Relaxed structures from a DFT study of Sb on Mo's site in free-standing monolayer 2H-MoTe2

They can include metastable forms and reference structures, such as a clean host or a free molecule. Learned potentials proposed many of the starting structures, and made any amorphous part.

A slab (Mo35SbTe72, net moment 1 μB), relaxed in rev-vdW-DF2:
108
Lattice="21.2289 0 0 -10.6145 18.3848 0 0 0 20" pbc="T T F"
Te -1.795 5.224 8.129
Te 5.193 17.328 8.129
Te 7.09 2.04 8.199
Te 10.616 2.046 8.186
Te 14.148 2.038 8.197
Te 17.708 2.033 8.226
Te 3.551 2.052 8.197
Te -0.001 2.31 8.202
Te 5.31 5.118 8.199
Te 8.848 5.108 8.188
Te 12.385 5.106 8.193
Te 15.924 5.113 8.197
Te 1.795 5.206 8.155
Te -3.546 8.2 8.183
Te 0.002 8.201 8.204
Te 3.545 8.2 8.175
Te 7.078 8.169 8.188
Te 10.614 8.167 8.188
Te 14.151 8.168 8.186
Te -5.288 11.218 8.175
Te -1.764 11.242 8.178
Te 1.759 11.241 8.181
Te 5.286 11.214 8.175
Te 8.837 11.225 8.199
Te 12.392 11.223 8.199
Te -7.017 14.23 8.156
Te 7.004 14.227 8.156
Te -3.523 14.29 8.206
Te -0.003 14.291 8.179
Te 3.514 14.283 8.204
Te 10.612 14.28 8.195
Te 8.613 17.23 8.201
Te -8.652 17.251 8.209
Te -5.216 17.345 8.155
Te -1.744 17.355 8.175
Te 1.74 17.356 8.183
Mo 10.609 0.002 10
Sb 21.216 0.003 10.001
Mo 5.316 3.067 10
Mo 8.858 3.068 10
Mo 12.38 3.059 10
Mo 15.917 3.067 10
Mo 1.861 3.23 10
Mo -1.824 3.286 10
Mo -0.012 6.143 10
Mo 7.084 6.135 10
Mo 10.614 6.128 10
Mo 14.155 6.134 10
Mo -3.529 6.173 10
Mo 3.538 6.187 10
Mo -1.78 9.218 10
Mo 1.785 9.214 10
Mo 5.305 9.194 10
Mo 8.843 9.181 10
Mo 12.386 9.178 10
Mo 15.917 9.196 10
Mo -7.029 12.229 10
Mo -3.529 12.234 10
Mo 3.528 12.232 10
Mo 7.026 12.227 10
Mo 10.615 12.246 10
Mo -0.004 12.259 10
Mo -8.759 15.178 10
Mo 8.751 15.156 10
Mo -5.304 15.319 10
Mo -1.745 15.324 10
Mo 1.742 15.317 10
Mo 5.289 15.324 10
Mo 6.857 18.321 10
Mo -6.908 18.376 10
Mo -3.49 18.357 10
Mo 3.504 18.355 10
Te 7.09 2.04 11.801
Te 10.616 2.046 11.814
Te 14.148 2.038 11.803
Te 17.708 2.033 11.774
Te 3.551 2.052 11.803
Te -0.001 2.31 11.799
Te 5.311 5.118 11.801
Te 8.848 5.108 11.811
Te 12.385 5.106 11.807
Te 15.924 5.113 11.803
Te 1.795 5.206 11.845
Te -3.546 8.2 11.817
Te 0.002 8.201 11.796
Te 3.545 8.2 11.825
Te 7.078 8.169 11.812
Te 10.614 8.167 11.811
Te 14.151 8.168 11.814
Te -5.288 11.218 11.824
Te -1.764 11.242 11.821
Te 1.759 11.241 11.818
Te 5.286 11.214 11.825
Te 8.837 11.225 11.801
Te 12.392 11.223 11.801
Te -7.017 14.23 11.844
Te 7.004 14.227 11.844
Te -3.522 14.29 11.794
Te -0.003 14.291 11.821
Te 3.514 14.283 11.796
Te 10.612 14.28 11.805
Te 8.612 17.23 11.8
Te -8.651 17.251 11.792
Te -5.216 17.345 11.845
Te -1.744 17.355 11.825
Te 1.74 17.356 11.816
Te -1.795 5.224 11.871
Te 5.193 17.328 11.871

A slab (Mo80SbTe162, net moment 1 μB), relaxed in r2SCAN+rVV10:
243
Lattice="31.8562 0 0 -15.9281 27.5883 0 0 0 20" pbc="T T F"
Te -1.795 5.245 8.146
Te 10.489 26.52 8.146
Te 7.102 2.041 8.216
Te 10.635 2.046 8.204
Te 14.164 2.046 8.204
Te 17.694 2.046 8.206
Te 21.224 2.046 8.202
Te 24.763 2.038 8.211
Te 3.556 2.055 8.223
Te 0.002 2.306 8.218
Te 5.318 5.132 8.215
Te 8.858 5.115 8.206
Te 12.394 5.112 8.206
Te 15.929 5.111 8.205
Te 19.464 5.112 8.205
Te 23.004 5.111 8.21
Te 26.544 5.124 8.211
Te 1.799 5.229 8.173
Te -3.558 8.225 8.202
Te 0.003 8.23 8.219
Te 3.558 8.228 8.194
Te 7.089 8.189 8.204
Te 10.624 8.178 8.205
Te 14.161 8.175 8.205
Te 17.697 8.175 8.205
Te 21.233 8.176 8.205
Te 24.768 8.185 8.202
Te 8.853 11.244 8.204
Te 12.39 11.238 8.205
Te 15.928 11.237 8.205
Te 19.466 11.238 8.205
Te 23.004 11.242 8.206
Te -5.316 11.26 8.204
Te -1.772 11.271 8.199
Te 1.773 11.272 8.201
Te 5.316 11.262 8.204
Te -7.078 14.306 8.202
Te -3.54 14.315 8.203
Te -0.001 14.319 8.204
Te 3.539 14.316 8.202
Te 7.076 14.306 8.202
Te 10.617 14.299 8.204
Te 14.158 14.299 8.205
Te 17.698 14.299 8.206
Te 21.239 14.299 8.204
Te -8.836 17.355 8.205
Te -5.302 17.366 8.203
Te -1.768 17.373 8.203
Te 1.765 17.373 8.203
Te 5.299 17.365 8.202
Te 8.833 17.353 8.204
Te 12.381 17.354 8.204
Te 15.927 17.36 8.206
Te 19.474 17.355 8.204
Te -10.584 20.397 8.195
Te -7.057 20.42 8.2
Te -3.53 20.43 8.205
Te -0.001 20.433 8.202
Te 3.527 20.429 8.204
Te 7.052 20.417 8.201
Te 10.581 20.392 8.194
Te 14.142 20.416 8.215
Te 17.712 20.417 8.216
Te -12.31 23.422 8.171
Te 12.299 23.416 8.173
Te -8.812 23.48 8.222
Te -5.285 23.489 8.2
Te -1.762 23.496 8.203
Te 1.761 23.496 8.203
Te 5.281 23.487 8.199
Te 8.802 23.47 8.219
Te 15.926 23.481 8.223
Te 13.931 26.433 8.217
Te -13.965 26.454 8.226
Te -10.511 26.539 8.171
Te -7.028 26.556 8.195
Te -3.52 26.563 8.205
Te 0 26.565 8.202
Te 3.519 26.562 8.203
Te 7.026 26.557 8.202
Te 28.332 2.034 8.253
Mo 10.646 -0.001 10
Mo 14.169 0.001 10
Mo 17.688 -0.001 10
Mo 21.205 0.003 10
Sb 31.848 0.004 10.001
Mo 5.329 3.078 10
Mo 8.872 3.07 10
Mo 12.399 3.067 10
Mo 15.929 3.068 10
Mo 19.463 3.068 10
Mo 22.992 3.06 10
Mo 26.527 3.077 10
Mo -1.813 3.307 10
Mo 1.851 3.251 10
Mo 7.094 6.15 10
Mo 10.626 6.135 10
Mo 14.162 6.134 10
Mo 17.697 6.132 10
Mo 21.232 6.134 10
Mo 24.774 6.146 10
Mo -3.539 6.188 10
Mo -0.01 6.173 10
Mo 3.548 6.208 10
Mo -1.785 9.242 10
Mo 1.793 9.241 10
Mo 5.323 9.224 10
Mo 8.856 9.205 10
Mo 12.393 9.197 10
Mo 15.929 9.196 10
Mo 19.466 9.196 10
Mo 23.002 9.199 10
Mo 26.527 9.222 10
Mo -7.084 12.27 10
Mo -3.541 12.278 10
Mo -0.001 12.28 10
Mo 3.542 12.281 10
Mo 7.085 12.271 10
Mo 10.62 12.26 10
Mo 14.159 12.257 10
Mo 17.697 12.257 10
Mo 21.235 12.259 10
Mo -8.844 15.317 10
Mo -5.309 15.328 10
Mo -1.77 15.335 10
Mo 1.77 15.335 10
Mo 5.307 15.328 10
Mo 8.843 15.317 10
Mo 12.384 15.316 10
Mo 15.928 15.318 10
Mo 19.471 15.317 10
Mo -10.605 18.368 10
Mo -7.066 18.383 10
Mo -3.534 18.388 10
Mo -0.001 18.393 10
Mo 3.532 18.388 10
Mo 7.063 18.38 10
Mo 10.601 18.366 10
Mo 14.149 18.37 10
Mo 17.705 18.37 10
Mo -12.33 21.418 10
Mo -8.824 21.42 10
Mo -5.296 21.45 10
Mo 5.292 21.449 10
Mo 8.821 21.415 10
Mo 12.325 21.412 10
Mo 15.927 21.434 10
Mo -1.764 21.455 10
Mo 1.762 21.454 10
Mo -14.046 24.376 10
Mo 14.037 24.359 10
Mo -10.595 24.509 10
Mo -7.034 24.52 10
Mo -3.525 24.516 10
Mo -0.001 24.522 10
Mo 3.525 24.516 10
Mo 7.031 24.513 10
Mo 10.577 24.51 10
Mo 12.158 27.505 10
Mo -12.206 27.565 10
Mo -8.785 27.558 10
Mo 8.799 27.559 10
Te 28.332 2.034 11.747
Te 7.102 2.041 11.784
Te 10.635 2.046 11.796
Te 14.164 2.046 11.796
Te 17.694 2.046 11.794
Te 21.224 2.046 11.798
Te 24.763 2.038 11.789
Te 3.556 2.055 11.777
Te 0.002 2.307 11.783
Te 5.318 5.132 11.785
Te 8.858 5.115 11.794
Te 12.394 5.112 11.794
Te 15.929 5.111 11.795
Te 19.464 5.112 11.795
Te 23.004 5.111 11.79
Te 26.544 5.124 11.789
Te 1.799 5.229 11.827
Te -3.558 8.225 11.797
Te 0.003 8.23 11.781
Te 3.559 8.228 11.806
Te 7.089 8.189 11.795
Te 10.624 8.178 11.794
Te 14.161 8.175 11.795
Te 17.697 8.175 11.795
Te 21.233 8.176 11.795
Te 24.768 8.185 11.798
Te 8.853 11.244 11.796
Te 12.39 11.238 11.795
Te 15.928 11.237 11.795
Te 19.466 11.238 11.795
Te 23.004 11.242 11.794
Te -5.316 11.26 11.796
Te -1.772 11.271 11.801
Te 1.773 11.272 11.799
Te 5.316 11.262 11.796
Te -7.078 14.306 11.798
Te -3.54 14.315 11.796
Te -0.001 14.319 11.796
Te 3.539 14.316 11.798
Te 7.076 14.306 11.798
Te 10.617 14.299 11.796
Te 14.158 14.299 11.794
Te 17.698 14.299 11.794
Te 21.239 14.299 11.795
Te -8.836 17.355 11.795
Te -5.302 17.366 11.797
Te -1.768 17.373 11.797
Te 1.765 17.373 11.797
Te 5.299 17.365 11.798
Te 8.833 17.353 11.796
Te 12.381 17.354 11.796
Te 15.927 17.36 11.794
Te 19.474 17.355 11.796
Te -10.584 20.397 11.804
Te -7.057 20.42 11.8
Te -3.53 20.43 11.795
Te -0.001 20.433 11.797
Te 3.527 20.429 11.796
Te 7.052 20.417 11.799
Te 10.581 20.392 11.806
Te 14.142 20.416 11.785
Te 17.712 20.417 11.784
Te -12.31 23.421 11.829
Te 12.298 23.416 11.827
Te -8.811 23.48 11.778
Te -5.285 23.489 11.8
Te -1.762 23.496 11.797
Te 1.761 23.496 11.796
Te 5.281 23.487 11.801
Te 8.802 23.47 11.78
Te 15.926 23.481 11.777
Te 13.93 26.432 11.784
Te -13.964 26.454 11.775
Te -10.511 26.539 11.829
Te -7.028 26.556 11.804
Te -3.52 26.563 11.795
Te 0 26.565 11.798
Te 3.519 26.562 11.796
Te 7.026 26.557 11.798
Te -1.795 5.245 11.854
Te 10.489 26.52 11.854

A slab (Mo35SbTe72, charge -1), relaxed in rev-vdW-DF2:
108
Lattice="21.2289 0 0 -10.6145 18.3848 0 0 0 20" pbc="T T F"
Te 3.542 2.046 8.207
Te 7.085 2.037 8.202
Te 10.615 2.042 8.191
Te 14.145 2.037 8.201
Te 17.69 2.045 8.208
Te 0.001 2.293 8.202
Te 5.307 5.117 8.201
Te 8.846 5.107 8.192
Te 12.383 5.107 8.192
Te 15.923 5.117 8.201
Te -1.796 5.207 8.151
Te 1.796 5.206 8.152
Te -3.542 8.202 8.176
Te 0 8.198 8.205
Te 3.543 8.202 8.177
Te 7.076 8.171 8.191
Te 10.615 8.17 8.191
Te 14.154 8.171 8.191
Te -5.283 11.216 8.176
Te -1.76 11.24 8.18
Te 1.76 11.24 8.18
Te 5.283 11.216 8.176
Te 8.837 11.231 8.201
Te 12.393 11.231 8.201
Te -7.004 14.226 8.151
Te 7.005 14.226 8.151
Te -3.515 14.286 8.205
Te 0 14.289 8.18
Te 3.516 14.286 8.205
Te 10.616 14.298 8.208
Te -8.628 17.239 8.203
Te 8.631 17.24 8.204
Te -5.207 17.337 8.152
Te 5.208 17.337 8.151
Te -1.74 17.351 8.177
Te 1.741 17.351 8.176
Sb 0.003 0.001 9.998
Mo 5.313 3.067 10.001
Mo 8.854 3.065 10.001
Mo 12.376 3.065 10
Mo 15.918 3.067 10
Mo -1.84 3.24 10
Mo 1.844 3.238 10
Mo 0 6.144 10
Mo 7.082 6.135 10.001
Mo 10.615 6.128 10.001
Mo 14.148 6.135 10
Mo -3.534 6.192 10
Mo 3.535 6.192 10.001
Mo -5.3 9.196 10
Mo -1.782 9.217 10
Mo 1.783 9.217 10.001
Mo 5.301 9.197 10.001
Mo 8.843 9.184 10.001
Mo 12.387 9.184 10.001
Mo -7.019 12.228 10
Mo -3.524 12.233 10
Mo 3.524 12.233 10
Mo 7.02 12.228 10
Mo 0 12.257 10
Mo 10.615 12.252 10
Mo -8.73 15.17 10
Mo 8.733 15.169 9.999
Mo -5.293 15.313 10
Mo -1.741 15.319 10.001
Mo 1.742 15.32 10
Mo 5.294 15.313 10
Mo -3.485 18.35 10.001
Mo 3.485 18.349 10
Mo -6.887 18.364 10
Mo 0 18.377 10.001
Mo 6.889 18.362 9.999
Te 3.542 2.045 11.793
Te 7.085 2.037 11.8
Te 10.615 2.042 11.81
Te 14.145 2.037 11.799
Te 17.691 2.045 11.791
Te 0.001 2.292 11.796
Te 5.307 5.117 11.8
Te 8.846 5.107 11.81
Te 12.384 5.107 11.81
Te 15.923 5.117 11.799
Te -1.796 5.206 11.849
Te 1.796 5.206 11.849
Te -3.542 8.202 11.824
Te 0 8.197 11.796
Te 3.543 8.202 11.824
Te 7.076 8.172 11.81
Te 10.615 8.17 11.81
Te 14.154 8.171 11.81
Te -5.283 11.216 11.825
Te -1.76 11.24 11.82
Te 1.761 11.24 11.821
Te 5.283 11.217 11.824
Te 8.837 11.231 11.799
Te 12.393 11.231 11.799
Te -7.004 14.226 11.849
Te 7.005 14.226 11.848
Te -3.515 14.286 11.796
Te 0.001 14.289 11.821
Te 3.516 14.286 11.795
Te 10.616 14.298 11.791
Te -8.629 17.239 11.795
Te 8.632 17.24 11.793
Te -5.208 17.337 11.849
Te 5.209 17.337 11.848
Te -1.74 17.351 11.824
Te 1.741 17.351 11.824

A slab (Mo80SbTe162, charge -1), relaxed in r2SCAN+rVV10:
243
Lattice="31.8562 0 0 -15.9281 27.5883 0 0 0 20" pbc="T T F"
Te 7.098 2.035 8.219
Te 10.633 2.042 8.207
Te 14.163 2.043 8.206
Te 17.693 2.043 8.206
Te 21.224 2.042 8.207
Te 24.759 2.035 8.219
Te 3.55 2.051 8.225
Te 28.309 2.05 8.225
Te 0.001 2.291 8.224
Te 5.312 5.13 8.219
Te 8.854 5.112 8.207
Te 12.392 5.11 8.208
Te 15.928 5.11 8.207
Te 19.465 5.11 8.208
Te 23.003 5.112 8.207
Te 26.545 5.13 8.219
Te -1.799 5.226 8.173
Te 1.799 5.226 8.174
Te -3.554 8.233 8.194
Te 0 8.227 8.222
Te 3.554 8.233 8.195
Te 7.085 8.187 8.207
Te 10.621 8.176 8.208
Te 14.16 8.175 8.206
Te 17.697 8.175 8.206
Te 21.235 8.176 8.208
Te 24.772 8.187 8.207
Te 8.851 11.244 8.206
Te 12.39 11.239 8.207
Te 15.928 11.238 8.206
Te 19.467 11.239 8.207
Te 23.005 11.244 8.206
Te -5.314 11.263 8.205
Te -1.771 11.274 8.201
Te 1.77 11.275 8.199
Te 5.315 11.263 8.205
Te -7.075 14.307 8.203
Te -3.538 14.318 8.203
Te 0 14.321 8.205
Te 3.538 14.317 8.203
Te 7.076 14.307 8.203
Te 10.616 14.301 8.206
Te 14.158 14.302 8.208
Te 17.699 14.302 8.208
Te 21.241 14.301 8.206
Te -8.831 17.355 8.205
Te -5.298 17.366 8.203
Te -1.766 17.373 8.203
Te 1.766 17.373 8.203
Te 5.298 17.365 8.203
Te 8.832 17.354 8.205
Te 12.381 17.359 8.207
Te 15.928 17.365 8.207
Te 19.476 17.359 8.207
Te -10.576 20.394 8.194
Te -7.051 20.417 8.201
Te -3.526 20.428 8.205
Te 0 20.431 8.203
Te 3.526 20.428 8.205
Te 7.052 20.416 8.202
Te 10.576 20.394 8.194
Te 14.142 20.423 8.219
Te 17.715 20.423 8.219
Te -12.303 23.418 8.173
Te 12.303 23.417 8.173
Te -8.804 23.475 8.222
Te -5.279 23.485 8.201
Te -1.76 23.493 8.203
Te 1.76 23.493 8.203
Te 5.279 23.485 8.201
Te 8.804 23.475 8.222
Te 15.929 23.492 8.226
Te -13.945 26.444 8.226
Te 13.946 26.445 8.227
Te -10.504 26.533 8.174
Te -7.022 26.55 8.194
Te 7.022 26.55 8.194
Te 10.504 26.533 8.173
Te -3.517 26.559 8.205
Te 0 26.562 8.203
Te 3.517 26.559 8.205
Sb 0.002 0.002 9.998
Mo 14.17 -0.002 10.001
Mo 17.686 -0.003 10.001
Mo 5.323 3.073 10.001
Mo 8.87 3.068 10.001
Mo 12.399 3.065 10.001
Mo 15.928 3.066 10.001
Mo 19.458 3.065 10.001
Mo 22.987 3.069 10
Mo 26.535 3.073 10
Mo -1.845 3.249 10
Mo 1.848 3.249 10
Mo 7.093 6.148 10.001
Mo 10.623 6.133 10.001
Mo 14.161 6.132 10.001
Mo 17.696 6.132 10.001
Mo 21.234 6.133 10.001
Mo 24.764 6.147 10
Mo -3.543 6.217 10
Mo 0 6.172 10
Mo 3.543 6.217 10.001
Mo -5.319 9.227 10.001
Mo -1.79 9.247 10.001
Mo 1.79 9.247 10.001
Mo 5.319 9.228 10.001
Mo 8.854 9.205 10.001
Mo 12.391 9.197 10.001
Mo 15.928 9.196 10.001
Mo 19.465 9.197 10.001
Mo 23.003 9.205 10.001
Mo -7.083 12.273 10.001
Mo -3.54 12.284 10.001
Mo 0 12.285 10.001
Mo 3.54 12.284 10.001
Mo 7.083 12.273 10.001
Mo 10.62 12.261 10.001
Mo 14.159 12.259 10.001
Mo 17.698 12.259 10.001
Mo 21.237 12.261 10.001
Mo -8.841 15.318 10.001
Mo -5.305 15.329 10.001
Mo -1.769 15.337 10.001
Mo 1.77 15.337 10.001
Mo 5.306 15.329 10.001
Mo 8.841 15.318 10.001
Mo 12.383 15.318 10.001
Mo 15.928 15.322 10.001
Mo 19.473 15.318 10.001
Mo -10.597 18.368 10.001
Mo -7.06 18.381 10.001
Mo -3.531 18.387 10.001
Mo 0 18.392 10.001
Mo 3.531 18.387 10.001
Mo 7.06 18.38 10.001
Mo 10.599 18.367 10.001
Mo 14.151 18.372 10.001
Mo 17.706 18.372 10.001
Mo -12.316 21.412 10
Mo -8.815 21.415 10.001
Mo -5.289 21.446 10.001
Mo 5.289 21.446 10.001
Mo 8.815 21.415 10
Mo 12.316 21.412 10
Mo 15.928 21.443 10
Mo -1.761 21.452 10.001
Mo 1.761 21.452 10.001
Mo -14.038 24.366 10
Mo 14.039 24.364 9.999
Mo -10.584 24.502 10
Mo -7.025 24.515 10.001
Mo -3.52 24.512 10.001
Mo 0 24.518 10.001
Mo 3.52 24.512 10.001
Mo 7.025 24.515 10
Mo 10.584 24.502 10
Mo -8.773 27.548 10.001
Mo 8.773 27.548 10
Mo -12.191 27.566 10
Mo -5.277 27.582 10.001
Mo 5.278 27.582 10.001
Mo 12.191 27.566 9.999
Te 7.098 2.035 11.782
Te 10.633 2.042 11.795
Te 14.163 2.043 11.796
Te 17.693 2.043 11.796
Te 21.224 2.042 11.795
Te 24.759 2.035 11.781
Te 28.309 2.05 11.773
Te 3.549 2.05 11.775
Te 0.001 2.29 11.774
Te 5.312 5.13 11.782
Te 8.854 5.112 11.795
Te 12.392 5.11 11.794
Te 15.928 5.11 11.795
Te 19.465 5.11 11.794
Te 23.003 5.112 11.795
Te 26.545 5.13 11.781
Te -1.799 5.225 11.827
Te 1.799 5.225 11.827
Te -3.554 8.232 11.807
Te 0 8.227 11.779
Te 3.554 8.233 11.807
Te 7.085 8.187 11.795
Te 10.621 8.176 11.794
Te 14.16 8.175 11.795
Te 17.697 8.175 11.795
Te 21.235 8.176 11.794
Te 24.772 8.187 11.795
Te 8.851 11.244 11.796
Te 12.39 11.239 11.795
Te 15.928 11.238 11.795
Te 19.467 11.239 11.795
Te 23.005 11.244 11.796
Te -5.314 11.263 11.796
Te -1.771 11.274 11.801
Te 1.77 11.275 11.802
Te 5.315 11.263 11.796
Te -7.075 14.307 11.798
Te -3.538 14.318 11.798
Te 0 14.321 11.797
Te 3.538 14.317 11.798
Te 7.076 14.307 11.798
Te 10.616 14.301 11.796
Te 14.158 14.302 11.794
Te 17.699 14.302 11.794
Te 21.241 14.301 11.796
Te -8.831 17.355 11.796
Te -5.298 17.366 11.798
Te -1.766 17.373 11.799
Te 1.766 17.373 11.799
Te 5.298 17.365 11.798
Te 8.832 17.354 11.796
Te 12.381 17.359 11.795
Te 15.928 17.365 11.795
Te 19.476 17.359 11.795
Te -10.576 20.394 11.807
Te -7.051 20.417 11.801
Te -3.526 20.428 11.797
Te 0 20.431 11.799
Te 3.526 20.428 11.797
Te 7.052 20.416 11.799
Te 10.576 20.394 11.807
Te 14.142 20.424 11.781
Te 17.714 20.424 11.781
Te -12.303 23.418 11.827
Te 12.303 23.418 11.826
Te -8.804 23.475 11.779
Te -5.279 23.485 11.801
Te -1.76 23.493 11.798
Te 1.76 23.493 11.798
Te 5.279 23.485 11.801
Te 8.804 23.475 11.778
Te 15.929 23.493 11.773
Te -13.945 26.445 11.773
Te 13.947 26.445 11.771
Te -10.504 26.533 11.826
Te -7.022 26.55 11.807
Te 7.022 26.55 11.807
Te 10.504 26.534 11.826
Te -3.517 26.559 11.796
Te 0 26.562 11.798
Te 3.517 26.559 11.796

A slab (Mo35SbTe72, charge -2, net moment 1 μB), relaxed in r2SCAN+rVV10:
108
Lattice="21.2375 0 0 -10.6187 18.3922 0 0 0 20" pbc="T T F"
Te 3.524 2.039 8.234
Te 7.077 2.034 8.217
Te 10.616 2.042 8.208
Te 14.153 2.033 8.216
Te 17.71 2.033 8.235
Te 0.004 2.274 8.179
Te 5.303 5.119 8.215
Te 8.846 5.108 8.209
Te 12.391 5.107 8.209
Te 15.938 5.112 8.217
Te -1.782 5.204 8.165
Te 1.789 5.21 8.168
Te -3.538 8.201 8.195
Te 0.002 8.209 8.213
Te 3.543 8.208 8.195
Te 7.079 8.178 8.208
Te 10.619 8.177 8.209
Te 14.162 8.173 8.208
Te -5.283 11.221 8.195
Te -1.759 11.245 8.196
Te 1.762 11.247 8.197
Te 5.287 11.229 8.197
Te 8.841 11.246 8.219
Te 12.4 11.24 8.215
Te -7.003 14.239 8.169
Te 7.006 14.249 8.169
Te -3.51 14.288 8.213
Te 0 14.295 8.197
Te 3.511 14.29 8.215
Te 10.622 14.319 8.235
Te -8.652 17.252 8.179
Te -5.222 17.334 8.165
Te 5.214 17.337 8.17
Te 8.65 17.26 8.182
Te -1.747 17.357 8.195
Te 1.741 17.357 8.196
Sb 0.003 0.001 10
Mo 5.309 3.072 9.999
Mo 8.852 3.063 10
Mo 12.382 3.063 10
Mo 15.922 3.063 10
Mo -1.826 3.247 9.999
Mo 1.821 3.249 9.998
Mo 7.08 6.139 10
Mo 10.619 6.131 10
Mo 14.159 6.135 10
Mo -3.527 6.188 9.999
Mo 0.003 6.166 9.999
Mo 3.535 6.195 9.999
Mo -5.3 9.198 10
Mo -1.777 9.223 10
Mo 1.78 9.225 10
Mo 5.304 9.204 10.001
Mo 8.846 9.195 10
Mo 12.395 9.191 10
Mo -7.022 12.233 10
Mo -3.52 12.24 10
Mo 3.521 12.243 10.001
Mo 7.025 12.245 10.001
Mo 0 12.262 10.001
Mo 10.625 12.257 10
Mo -8.718 15.191 10
Mo 8.725 15.189 10.002
Mo -5.28 15.307 9.999
Mo -1.743 15.32 10
Mo 1.742 15.322 10.001
Mo 5.278 15.313 10.002
Mo 6.896 18.346 10.001
Mo -6.895 18.351 9.999
Mo -3.497 18.354 9.999
Mo -0.003 18.384 10
Mo 3.487 18.357 10.001
Te 3.523 2.039 11.763
Te 7.077 2.034 11.781
Te 10.616 2.042 11.792
Te 14.153 2.034 11.785
Te 17.71 2.034 11.765
Te 0.004 2.275 11.818
Te 5.303 5.119 11.784
Te 8.847 5.108 11.79
Te 12.391 5.108 11.79
Te 15.938 5.113 11.782
Te -1.782 5.204 11.833
Te 1.789 5.209 11.83
Te -3.538 8.2 11.804
Te 0.002 8.208 11.786
Te 3.543 8.207 11.805
Te 7.079 8.178 11.793
Te 10.62 8.177 11.791
Te 14.162 8.173 11.792
Te -5.283 11.221 11.805
Te -1.76 11.245 11.804
Te 1.761 11.246 11.805
Te 5.287 11.228 11.806
Te 8.842 11.246 11.783
Te 12.401 11.239 11.785
Te -7.002 14.239 11.83
Te 7.006 14.249 11.835
Te -3.511 14.288 11.786
Te -0.001 14.295 11.804
Te 3.51 14.29 11.788
Te 10.624 14.319 11.767
Te -8.652 17.252 11.819
Te -5.223 17.335 11.833
Te 5.214 17.338 11.832
Te 8.65 17.261 11.82
Te -1.748 17.357 11.804
Te 1.741 17.358 11.806

A slab (Mo35SbTe72, charge -2, net moment 1 μB), relaxed in rev-vdW-DF2:
108
Lattice="21.2289 0 0 -10.6145 18.3848 0 0 0 20" pbc="T T F"
Te 0.003 2.287 8.145
Te 8.635 17.239 8.149
Te 3.521 2.038 8.216
Te 7.074 2.036 8.198
Te 10.612 2.041 8.191
Te 14.149 2.035 8.202
Te 17.7 2.037 8.213
Te 5.297 5.115 8.199
Te 8.84 5.107 8.193
Te 12.383 5.107 8.191
Te 15.926 5.113 8.2
Te -1.788 5.19 8.16
Te 1.783 5.198 8.154
Te -3.541 8.197 8.177
Te -0.004 8.202 8.197
Te 3.535 8.2 8.179
Te 7.07 8.175 8.191
Te 10.611 8.175 8.192
Te 14.153 8.173 8.193
Te -5.288 11.223 8.177
Te -1.764 11.241 8.181
Te 1.757 11.242 8.179
Te 5.28 11.223 8.177
Te 8.833 11.24 8.2
Te 12.388 11.24 8.199
Te -7.015 14.244 8.154
Te 7.004 14.241 8.154
Te -3.518 14.287 8.196
Te -0.003 14.292 8.18
Te 3.51 14.287 8.2
Te 10.61 14.315 8.215
Te -8.656 17.253 8.161
Te -5.229 17.337 8.153
Te 5.225 17.337 8.157
Te -1.749 17.353 8.178
Te 1.745 17.353 8.177
Sb 21.191 0.023 10
Mo 5.305 3.067 9.998
Mo 8.847 3.063 9.998
Mo 12.375 3.065 9.999
Mo 15.92 3.067 10
Mo -1.829 3.219 10
Mo 1.82 3.233 9.999
Mo 7.073 6.136 9.998
Mo 10.612 6.13 9.998
Mo 14.148 6.133 9.999
Mo -3.535 6.185 9.999
Mo -0.001 6.159 9.999
Mo 3.528 6.187 9.998
Mo -5.3 9.199 9.998
Mo -1.782 9.217 9.998
Mo 1.773 9.219 9.999
Mo 5.295 9.2 9.998
Mo 8.837 9.189 9.998
Mo 12.384 9.191 9.998
Mo -7.026 12.235 9.997
Mo -3.526 12.239 9.997
Mo 3.518 12.237 9.999
Mo 7.017 12.235 9.999
Mo -0.003 12.259 9.998
Mo 10.611 12.257 9.998
Mo -8.737 15.193 9.998
Mo 8.726 15.188 10
Mo -5.289 15.31 9.997
Mo -1.748 15.317 9.998
Mo 1.739 15.319 9.999
Mo 5.283 15.309 10
Mo 3.491 18.35 9.999
Mo -6.911 18.353 9.997
Mo -3.497 18.351 9.997
Mo -0.001 18.376 9.998
Mo 6.907 18.359 10
Te 3.522 2.037 11.78
Te 7.074 2.035 11.797
Te 10.611 2.041 11.805
Te 14.148 2.035 11.796
Te 17.699 2.038 11.788
Te 5.297 5.114 11.797
Te 8.84 5.107 11.803
Te 12.382 5.107 11.806
Te 15.925 5.114 11.799
Te -1.788 5.191 11.839
Te 1.783 5.198 11.844
Te -3.542 8.198 11.82
Te -0.004 8.202 11.8
Te 3.535 8.2 11.818
Te 7.07 8.174 11.805
Te 10.611 8.175 11.804
Te 14.152 8.174 11.803
Te -5.288 11.223 11.818
Te -1.765 11.242 11.815
Te 1.756 11.242 11.817
Te 5.28 11.222 11.82
Te 8.833 11.239 11.796
Te 12.389 11.24 11.797
Te -7.014 14.244 11.841
Te 7.004 14.24 11.845
Te -3.518 14.287 11.798
Te -0.004 14.292 11.816
Te 3.509 14.287 11.798
Te 10.612 14.314 11.782
Te -8.655 17.253 11.833
Te -5.229 17.336 11.842
Te 5.224 17.337 11.842
Te -1.75 17.352 11.817
Te 1.743 17.352 11.82
Te 0.003 2.287 11.855
Te 8.635 17.239 11.852
